Relaxed crystal structures

NaI·H2O (Pmma), relaxed in r2SCAN+rVV10:
{"group": "Pmma", "cell": {"a": 7.04, "b": 4.524, "c": 5.749}, "sites": [["Na", "2a", 0, 0, 0], ["O", "2e", 0.25, 0, 0.2717], ["H", "4k", 0.25, 0.1684, 0.3776], ["I", "2f", 0.25, 0.5, 0.7484]]}

NaOH (P21/m), relaxed in r2SCAN+rVV10:
{"group": "P2_1/m", "cell": {"a": 3.327, "b": 3.469, "c": 5.55, "beta": 114.67}, "sites": [["Na", "2e", 0.1093, 0.25, 0.3012], ["O", "2e", 0.4661, 0.25, 0.7578], ["H", "2e", 0.406, 0.25, 0.9131]]}

NaOH (Pbcm), relaxed in r2SCAN+rVV10:
{"group": "Pbcm", "cell": {"a": 3.105, "b": 5.898, "c": 6.094}, "sites": [["Na", "4c", 0.1644, 0.25, 0], ["O", "4d", 0.7097, 0.4286, 0.25], ["H", "4d", 0.4484, 0.5176, 0.25]]}

NaH2IO5 (P-1), relaxed in r2SCAN+rVV10:
{"group": "P-1", "cell": {"a": 5.39, "b": 5.815, "c": 6.584, "alpha": 83.6, "beta": 106.31, "gamma": 98.77}, "sites": [["I", "2i", 0.9331, 0.1685, 0.7996], ["Na", "2i", 0.6556, 0.389, 0.3316], ["O", "2i", 0.1703, 0.9296, 0.9377], ["O", "2i", 0.6946, 0.3701, 0.7209], ["O", "2i", 1.0651, 0.2376, 0.5742], ["O", "2i", 0.2062, 0.396, 0.9408], ["O", "2i", 0.6956, 0.9136, 0.6687], ["H", "2i", 0.2009, 0.4397, 0.0808], ["H", "2i", 0.7726, 0.8694, 0.5583]]}

NaOH (P21/c), relaxed in r2SCAN+rVV10:
{"group": "P2_1/a", "cell": {"a": 6.896, "b": 3.393, "c": 5.389, "beta": 114.49}, "sites": [["Na", "4e", 0.0621, 0.2357, 0.2981], ["O", "4e", 0.2249, 0.2171, 0.7677], ["H", "4e", 0.2318, 0.3735, 0.922]]}

Na4O(OH)2 (Pbam), relaxed in r2SCAN+rVV10:
{"group": "Pbam", "cell": {"a": 6.055, "b": 10.188, "c": 3.549}, "sites": [["Na", "4g", 0.1829, 0.1966, 0], ["Na", "4h", 0.1683, 0.9071, 0.5], ["O", "2a", 0, 0, 0], ["O", "4h", 0.0223, 0.694, 0.5], ["H", "4h", 0.0794, 0.6058, 0.5]]}

NaOH (P213), relaxed in r2SCAN+rVV10:
{"group": "P2_13", "cell": {"a": 4.906}, "sites": [["Na", "4a", 0.9577, 0.9577, 0.9577], ["O", "4a", 0.509, 0.509, 0.509], ["H", "4a", 0.6221, 0.6221, 0.6221]]}

NaOH (Cmcm), relaxed in r2SCAN+rVV10:
{"group": "Cmcm", "cell": {"a": 3.588, "b": 5.095, "c": 6.09}, "sites": [["Na", "4a", 0, 0, 0], ["O", "4c", 0, 0.3506, 0.25], ["H", "4c", 0, 0.5403, 0.25]]}

NaOH (I41md), relaxed in r2SCAN+rVV10:
{"group": "I4_1md", "cell": {"a": 3.316, "c": 10.112}, "sites": [["Na", "4a", 0, 0, 0], ["O", "4a", 0, 0, 0.4238], ["H", "4a", 0, 0, 0.5196]]}

NaOH (Amm2), relaxed in r2SCAN+rVV10:
{"group": "Amm2", "cell": {"a": 3.183, "b": 3.512, "c": 5.014}, "sites": [["Na", "2a", 0, 0, 0], ["O", "2b", 0.5, 0, 0.3517], ["H", "2b", 0.5, 0, 0.5447]]}
